Relaxed structures: P63/mmc BN(0001) on F-43m BeTe(110)

16 cells of BN(0001) on 4 of BeTe(110), with [14-50] along [1-1-2]; the film is strained by +4.7% and −0.8% in the plane and +0.6% along its normal. The learned potential PET-MAD placed the film on the substrate, for up to three pairs of terminations. DFT then relaxed up to 6 Å on each side of the interface, with the rest of the substrate held and the rest of the film rigid, and the same atoms of each slab alone.

The interface (96 B, 40 Be, 96 N and 40 Te atoms), relaxed in r2SCAN+rVV10:
272
Lattice="3.9915 5.6448 0 -11.9745 5.6448 0 0 0 51.84" pbc="T T F"
Te 0.005 1.301 6.677
Te -7.978 6.946 6.677
Te -3.986 6.946 6.677
Te 0.005 6.946 6.677
Be -1.991 2.413 7.318
Be -9.974 8.058 7.318
Be -5.982 8.058 7.318
Be -1.991 8.058 7.318
Be 0.002 0.013 8.758
Te -5.985 4.237 8.841
Te -1.993 4.237 8.841
Te 1.998 4.237 8.841
Be -7.981 5.658 8.758
Be -3.989 5.658 8.758
Be 0.002 5.658 8.758
Te -5.985 9.881 8.841
Te 0.002 1.399 10.805
Be -1.994 2.812 10.832
Te -7.981 7.044 10.805
Te -3.99 7.044 10.805
Te 0.002 7.044 10.805
Be -9.977 8.457 10.832
Be -5.985 8.457 10.832
Be -1.994 8.457 10.832
Be 0 0 12.802
Te -5.987 4.234 12.802
Te -1.996 4.234 12.802
Te 1.996 4.234 12.802
Be -7.983 5.645 12.802
Be -3.992 5.645 12.802
Be 0 5.645 12.802
Te -5.987 9.879 12.802
Te 0 1.411 14.797
Be -5.987 2.822 14.797
Be -1.996 2.822 14.797
Be 1.996 2.822 14.797
Te -7.983 7.056 14.797
Te -3.992 7.056 14.797
Te 0 7.056 14.797
Be -5.987 8.467 14.797
Be 0 0 16.793
Te -5.987 4.234 16.793
Te -1.996 4.234 16.793
Te 1.996 4.234 16.793
Be -7.983 5.645 16.793
Be -3.992 5.645 16.793
Be 0 5.645 16.793
Te -5.987 9.879 16.793
Te 0 1.411 18.789
Be -5.987 2.822 18.789
Be -1.996 2.822 18.789
Be 1.996 2.822 18.789
Te -7.983 7.056 18.789
Te -3.992 7.056 18.789
Te 0 7.056 18.789
Be -5.987 8.467 18.789
Te -5.986 4.225 20.789
Te -2.005 4.227 20.79
Te 1.989 4.224 20.786
Be -7.983 5.638 20.766
Be -3.996 5.644 20.77
Be -0.007 5.637 20.766
Be 3.985 5.636 20.764
Te -5.991 9.873 20.786
Te -0.008 1.421 22.76
Be -5.994 2.842 22.828
Be -2.004 2.835 22.822
Be 1.988 2.833 22.817
Te -7.986 7.073 22.76
Te -3.997 7.072 22.769
Te -0.01 7.067 22.763
Be -5.992 8.486 22.822
Be -7.995 5.263 24.296
Be -4.001 5.262 24.301
Be -0.005 5.258 24.299
Be -7.994 10.906 24.3
Te -5.999 4.136 24.91
Te -2.003 4.131 24.902
Te 1.989 4.121 24.898
Te -5.999 9.777 24.903
N -1.054 0.842 28.436
B -1.382 2.263 28.441
N -2.801 2.606 28.449
B -5.623 3.317 28.445
N -0.306 3.312 28.447
N -8.789 5.425 28.444
B -4.872 5.785 28.444
N 0.442 5.782 28.434
B -11.608 6.141 28.446
N -6.292 6.131 28.442
B -2.38 6.495 28.448
B -9.115 6.844 28.442
N -3.801 6.838 28.434
N -10.533 7.191 28.439
B 0.117 7.203 28.443
N -1.304 7.542 28.439
N -8.044 7.898 28.441
B 1.113 2.965 28.456
N -7.043 3.664 28.464
B -3.127 4.025 28.451
N 2.188 4.016 28.482
N -4.547 4.366 28.45
B -0.634 4.731 28.452
B -7.369 5.083 28.45
N -2.053 5.076 28.459
B 1.862 5.435 28.455
B -6.623 7.551 28.452
B -4.127 8.259 28.456
N -5.548 8.6 28.469
B -8.366 9.319 28.465
B -5.871 10.018 28.457
N -7.289 10.367 28.454
B -1.008 0.9 31.725
N -1.333 2.32 31.725
B -2.755 2.663 31.724
N 1.16 3.024 31.726
N -5.577 3.374 31.725
B -0.259 3.37 31.722
B -6.998 3.719 31.724
N -3.081 4.083 31.725
B 2.235 4.074 31.72
B -4.502 4.424 31.725
N -0.587 4.789 31.724
N -7.323 5.139 31.725
B -2.007 5.133 31.723
B -8.744 5.482 31.726
N 1.909 5.494 31.724
N -4.829 5.844 31.724
B 0.489 5.837 31.722
N -11.563 6.199 31.724
B -6.248 6.188 31.725
N -2.334 6.553 31.725
N -9.07 6.903 31.725
B -3.754 6.893 31.725
B -10.489 7.25 31.724
N 0.162 7.256 31.723
N -6.579 7.606 31.726
B -1.258 7.6 31.721
B -7.997 7.956 31.727
N -4.081 8.313 31.727
B -5.502 8.656 31.727
N -8.319 9.376 31.726
N -5.827 10.076 31.726
B -7.245 10.425 31.726
N -1.064 0.83 34.983
B -1.39 2.25 34.981
N -2.81 2.594 34.983
B 1.105 2.956 34.981
B -5.631 3.308 34.981
N -0.316 3.3 34.983
N -7.051 3.653 34.983
B -3.136 4.014 34.981
N 2.179 4.006 34.983
N -4.557 4.358 34.983
B -0.641 4.72 34.981
B -7.377 5.072 34.981
N -2.062 5.064 34.983
N -8.798 5.417 34.983
B 1.853 5.425 34.981
B -4.882 5.778 34.981
N 0.433 5.77 34.983
B -11.618 6.131 34.981
N -6.303 6.122 34.983
B -2.388 6.484 34.981
B -9.123 6.836 34.981
N -3.808 6.828 34.983
N -10.544 7.181 34.983
B 0.107 7.189 34.981
B -6.629 7.542 34.981
N -1.313 7.534 34.983
N -8.049 7.886 34.983
B -4.134 8.248 34.981
N -5.554 8.592 34.983
B -8.375 9.306 34.981
B -5.88 10.012 34.981
N -7.301 10.356 34.983
B -1.055 0.838 38.238
N -1.381 2.258 38.238
B -2.801 2.602 38.238
N 1.114 2.963 38.238
N -5.622 3.316 38.238
B -0.307 3.308 38.238
B -7.042 3.66 38.238
N -3.127 4.022 38.238
B 2.188 4.013 38.238
B -4.548 4.366 38.238
N -0.632 4.727 38.238
N -7.368 5.08 38.238
B -2.053 5.072 38.238
B -8.789 5.424 38.238
N 1.862 5.433 38.238
N -4.873 5.786 38.238
B 0.442 5.777 38.238
N -11.609 6.139 38.238
B -6.294 6.13 38.238
N -2.379 6.491 38.238
N -9.114 6.844 38.238
B -3.799 6.835 38.238
B -10.535 7.188 38.238
N 0.116 7.197 38.238
N -6.62 7.55 38.238
B -1.305 7.541 38.238
B -8.04 7.894 38.238
N -4.125 8.255 38.238
B -5.546 8.6 38.238
N -8.366 9.314 38.238
N -5.871 10.019 38.238
B -7.292 10.364 38.238
N -1.075 0.822 41.627
B -1.402 2.241 41.627
N -2.822 2.586 41.627
B 1.093 2.947 41.627
B -5.643 3.3 41.627
N -0.327 3.291 41.627
N -7.063 3.644 41.627
B -3.148 4.005 41.627
N 2.168 3.997 41.627
N -4.568 4.35 41.627
B -0.654 4.711 41.627
B -7.389 5.064 41.627
N -2.073 5.055 41.627
N -8.809 5.408 41.627
B 1.841 5.417 41.627
B -4.895 5.769 41.627
N 0.421 5.761 41.627
B -11.63 6.122 41.627
N -6.314 6.114 41.627
B -2.4 6.475 41.627
B -9.136 6.828 41.627
N -3.82 6.819 41.627
N -10.555 7.172 41.627
B 0.095 7.181 41.627
B -6.641 7.534 41.627
N -1.325 7.525 41.627
N -8.061 7.878 41.627
B -4.146 8.239 41.627
N -5.566 8.583 41.627
B -8.387 9.297 41.627
B -5.892 10.003 41.627
N -7.312 10.347 41.627
B -1.052 0.86 44.992
N -1.379 2.279 44.993
B -2.799 2.624 44.992
N 1.116 2.984 44.993
N -5.619 3.337 44.993
B -0.304 3.329 44.992
B -7.04 3.682 44.992
N -3.125 4.043 44.993
B 2.191 4.035 44.992
B -4.545 4.388 44.992
N -0.63 4.748 44.993
N -7.366 5.101 44.993
B -2.05 5.093 44.992
B -8.786 5.446 44.992
N 1.865 5.454 44.993
N -4.871 5.807 44.993
B 0.444 5.799 44.992
N -11.607 6.16 44.993
B -6.291 6.152 44.992
N -2.376 6.512 44.993
N -9.112 6.865 44.993
B -3.797 6.857 44.992
B -10.532 7.21 44.992
N 0.118 7.218 44.993
N -6.617 7.571 44.993
B -1.302 7.563 44.992
B -8.038 7.916 44.992
N -4.123 8.276 44.993
B -5.543 8.621 44.992
N -8.364 9.335 44.993
N -5.869 10.04 44.993
B -7.289 10.385 44.992

The strained slab of P63/mmc BN(0001) alone (96 B and 96 N atoms), relaxed in r2SCAN+rVV10:
192
Lattice="3.9915 5.6448 0 -11.9745 5.6448 0 0 0 30.24" pbc="T T F"
N -1.03 0.846 6.735
B -1.356 2.265 6.736
N -2.776 2.61 6.735
B 1.139 2.97 6.736
B -5.597 3.323 6.736
N -0.281 3.316 6.735
N -7.017 3.669 6.735
B -3.102 4.029 6.736
N 2.213 4.021 6.735
N -4.522 4.374 6.735
B -0.608 4.734 6.736
B -7.343 5.087 6.736
N -2.028 5.08 6.735
N -8.763 5.433 6.735
B 1.887 5.44 6.736
B -4.849 5.793 6.736
N 0.467 5.785 6.735
B -11.584 6.146 6.736
N -6.269 6.138 6.735
B -2.354 6.499 6.736
N -3.774 6.844 6.735
B -9.09 6.851 6.736
N -10.51 7.197 6.735
B 0.141 7.204 6.736
N -1.279 7.549 6.735
B -6.595 7.557 6.736
N -8.015 7.902 6.735
B -4.1 8.263 6.736
N -5.52 8.608 6.735
B -8.341 9.321 6.736
B -5.846 10.027 6.736
N -7.267 10.372 6.735
B -1.007 0.887 10.104
N -1.334 2.307 10.104
B -2.754 2.651 10.104
N 1.161 3.012 10.104
N -5.575 3.365 10.104
B -0.259 3.357 10.104
B -6.995 3.71 10.104
N -3.08 4.071 10.104
B 2.236 4.062 10.104
B -4.5 4.415 10.104
N -0.586 4.776 10.104
N -7.321 5.129 10.104
B -2.005 5.121 10.104
B -8.741 5.474 10.104
N 1.909 5.482 10.104
N -4.827 5.835 10.104
B 0.49 5.826 10.104
N -11.562 6.187 10.104
B -6.246 6.179 10.104
N -2.332 6.54 10.104
N -9.068 6.893 10.104
B -3.751 6.885 10.104
B -10.487 7.238 10.104
N 0.163 7.246 10.104
N -6.573 7.599 10.104
B -1.257 7.59 10.104
B -7.992 7.943 10.104
N -4.078 8.304 10.104
B -5.498 8.649 10.104
N -8.319 9.363 10.104
N -5.825 10.068 10.104
B -7.244 10.413 10.104
N -1.029 0.866 13.494
B -1.355 2.286 13.493
N -2.776 2.63 13.494
B 1.14 2.992 13.493
B -5.596 3.344 13.493
N -0.281 3.336 13.494
N -7.017 3.689 13.494
B -3.101 4.05 13.493
N 2.214 4.042 13.494
N -4.522 4.394 13.494
B -0.607 4.756 13.493
B -7.342 5.108 13.493
N -2.027 5.1 13.494
N -8.763 5.453 13.494
B 1.888 5.461 13.493
B -4.848 5.814 13.493
N 0.468 5.806 13.494
B -11.583 6.167 13.493
N -6.268 6.159 13.494
B -2.353 6.52 13.493
B -9.089 6.872 13.493
N -3.773 6.864 13.494
N -10.509 7.217 13.494
B 0.142 7.225 13.493
B -6.594 7.578 13.493
N -1.279 7.57 13.494
N -8.014 7.923 13.494
B -4.099 8.284 13.493
N -5.52 8.628 13.494
B -8.34 9.342 13.493
B -5.846 10.048 13.493
N -7.266 10.392 13.494
B -1.021 0.874 16.75
B -2.767 2.638 16.75
B -0.272 3.344 16.75
B -7.008 3.696 16.75
B 2.223 4.049 16.75
B -4.513 4.402 16.75
B -2.018 5.107 16.75
B -8.754 5.46 16.75
B 0.476 5.813 16.75
B -6.259 6.166 16.75
B -3.765 6.872 16.75
B -10.5 7.224 16.75
B -1.27 7.577 16.75
B -8.006 7.93 16.75
B -5.511 8.636 16.75
B -7.257 10.4 16.75
N -1.346 2.294 16.75
N 1.149 2.999 16.75
N -5.587 3.352 16.75
N -3.092 4.058 16.75
N -0.598 4.763 16.75
N -7.333 5.116 16.75
N 1.897 5.469 16.75
N -4.839 5.822 16.75
N -11.574 6.175 16.75
N -2.344 6.527 16.75
N -9.08 6.88 16.75
N 0.151 7.233 16.75
N -6.585 7.586 16.75
N -4.09 8.291 16.75
N -8.331 9.35 16.75
N -5.837 10.055 16.75
N -1.041 0.858 20.139
B -1.367 2.277 20.139
N -2.787 2.622 20.139
B 1.127 2.983 20.139
B -5.608 3.336 20.139
N -0.292 3.327 20.139
N -7.028 3.68 20.139
B -3.114 4.041 20.139
N 2.202 4.033 20.139
N -4.533 4.386 20.139
B -0.619 4.747 20.139
B -7.355 5.1 20.139
N -2.039 5.091 20.139
N -8.774 5.444 20.139
B 1.876 5.453 20.139
B -4.86 5.806 20.139
N 0.456 5.797 20.139
N -6.28 6.15 20.139
B -11.596 6.158 20.139
B -2.365 6.511 20.139
B -9.101 6.864 20.139
N -3.785 6.855 20.139
N -10.521 7.208 20.139
B 0.129 7.217 20.139
B -6.606 7.569 20.139
N -1.29 7.561 20.139
N -8.026 7.914 20.139
B -4.112 8.275 20.139
N -5.531 8.619 20.139
B -8.352 9.334 20.139
B -5.858 10.039 20.139
N -7.277 10.383 20.139
B -1.018 0.896 23.504
N -1.344 2.315 23.505
B -2.764 2.66 23.504
N 1.151 3.02 23.505
N -5.585 3.373 23.505
B -0.269 3.365 23.504
B -7.005 3.718 23.504
N -3.09 4.079 23.505
B 2.225 4.071 23.504
B -4.51 4.424 23.504
N -0.595 4.784 23.505
N -7.331 5.137 23.505
B -2.016 5.129 23.504
B -8.751 5.482 23.504
N 1.899 5.49 23.505
N -4.836 5.843 23.505
B 0.479 5.835 23.504
N -11.572 6.196 23.505
B -6.257 6.188 23.504
N -2.342 6.548 23.505
N -9.077 6.901 23.505
B -3.762 6.893 23.504
B -10.498 7.246 23.504
N 0.153 7.254 23.505
N -6.583 7.607 23.505
B -1.267 7.599 23.504
B -8.003 7.952 23.504
N -4.088 8.312 23.505
B -5.508 8.657 23.504
N -8.329 9.371 23.505
N -5.834 10.076 23.505
B -7.255 10.421 23.504
